Relaxed surfaces of TmRuSi (P4/nmm)

Miller indices refer to the conventional cell with roughly a = 4.2 Å, c = 6.4 Å. A slab's termination, or an adsorbate's site, needn't be the most stable one. Unless it was free, the lattice is the bulk crystal's, which may come from another functional.

A (001) slab (4 Ru, 4 Si and 4 Tm atoms), relaxed in RPBE:
12
Lattice="4.2214 0 0 0 4.2214 0 0 0 25.8618" pbc="T T F"
Tm 1.055 1.055 7.741
Si 3.166 3.166 8.437
Ru 3.166 1.055 9.686
Ru 1.055 3.166 9.686
Si 1.055 1.055 10.965
Tm 3.166 3.166 11.783
Tm 1.055 1.055 14.078
Si 3.166 3.166 14.897
Ru 3.166 1.055 16.176
Ru 1.055 3.166 16.176
Si 1.055 1.055 17.425
Tm 3.166 3.166 18.121

A (001) slab with H added as an adsorbate (1 H, 8 Ru, 8 Si and 8 Tm atoms), relaxed in RPBE with the first 14 atoms held:
25
Lattice="4.2214 4.2214 0 -4.2214 4.2214 0 0 0 25.8618" pbc="T T F"
Tm 1.055 1.055 6.491
Tm 1.055 5.277 6.491
Si -1.055 3.166 7.187
Si 3.166 3.166 7.187
Ru -1.055 1.055 8.436
Ru -3.166 3.166 8.436
Ru 1.055 3.166 8.436
Ru -1.055 5.277 8.436
Si 1.055 1.055 9.715
Si 1.055 5.277 9.715
Tm -1.055 3.166 10.533
Tm 3.166 3.166 10.533
Tm 1.055 1.055 12.828
Tm 1.055 5.277 12.828
Si -1.055 3.139 13.65
Si 3.166 3.193 13.65
Ru -1.055 1.055 14.917
Ru -3.166 3.166 14.933
Ru 1.055 3.166 14.933
Ru -1.055 5.277 14.878
Si 0.991 1.055 16.111
Si 1.119 5.277 16.111
Tm -1.055 3.454 16.995
Tm -1.055 7.099 16.995
H -1.055 5.277 18.294

A (001) slab with H added as an adsorbate (1 H, 8 Ru, 8 Si and 8 Tm atoms), relaxed in RPBE with the first 14 atoms held:
25
Lattice="4.2214 4.2214 0 -4.2214 4.2214 0 0 0 25.8618" pbc="T T F"
Tm 1.055 1.055 6.491
Tm 1.055 5.277 6.491
Si -1.055 3.166 7.187
Si 3.166 3.166 7.187
Ru -1.055 1.055 8.436
Ru -3.166 3.166 8.436
Ru 1.055 3.166 8.436
Ru -1.055 5.277 8.436
Si 1.055 1.055 9.715
Si 1.055 5.277 9.715
Tm -1.055 3.166 10.533
Tm 3.166 3.166 10.533
Tm 1.055 1.055 12.828
Tm 1.055 5.277 12.828
Si -1.037 3.208 13.655
Si -1.037 7.346 13.655
Ru 3.165 5.277 14.858
Ru -3.15 3.168 14.952
Ru 1.071 3.164 14.952
Ru -1.045 5.277 15.027
Si 1.043 1.055 16.103
Si 1.088 5.277 16.227
Tm -1.005 3.078 16.889
Tm 3.216 3.254 16.889
H 0.559 1.055 17.704

A (001) slab with H added as an adsorbate (1 H, 8 Ru, 8 Si and 8 Tm atoms), relaxed in RPBE with the first 14 atoms held:
25
Lattice="4.2214 4.2214 0 -4.2214 4.2214 0 0 0 25.8618" pbc="T T F"
Tm 1.055 1.055 6.491
Tm 1.055 5.277 6.491
Si -1.055 3.166 7.187
Si 3.166 3.166 7.187
Ru -1.055 1.055 8.436
Ru -3.166 3.166 8.436
Ru 1.055 3.166 8.436
Ru -1.055 5.277 8.436
Si 1.055 1.055 9.715
Si 1.055 5.277 9.715
Tm -1.055 3.166 10.533
Tm 3.166 3.166 10.533
Tm 1.055 1.055 12.828
Tm 1.055 5.277 12.828
Si -1.055 3.166 13.654
Si 3.166 3.166 13.654
Ru 1.055 3.167 14.949
Ru -1.054 5.277 14.949
Ru 3.165 5.277 14.949
Ru 1.055 7.386 14.949
Si 1.055 1.055 16.115
Si 1.055 5.277 16.226
Tm -1.055 3.166 16.875
Tm 3.166 3.166 16.875
H 1.055 1.055 17.751
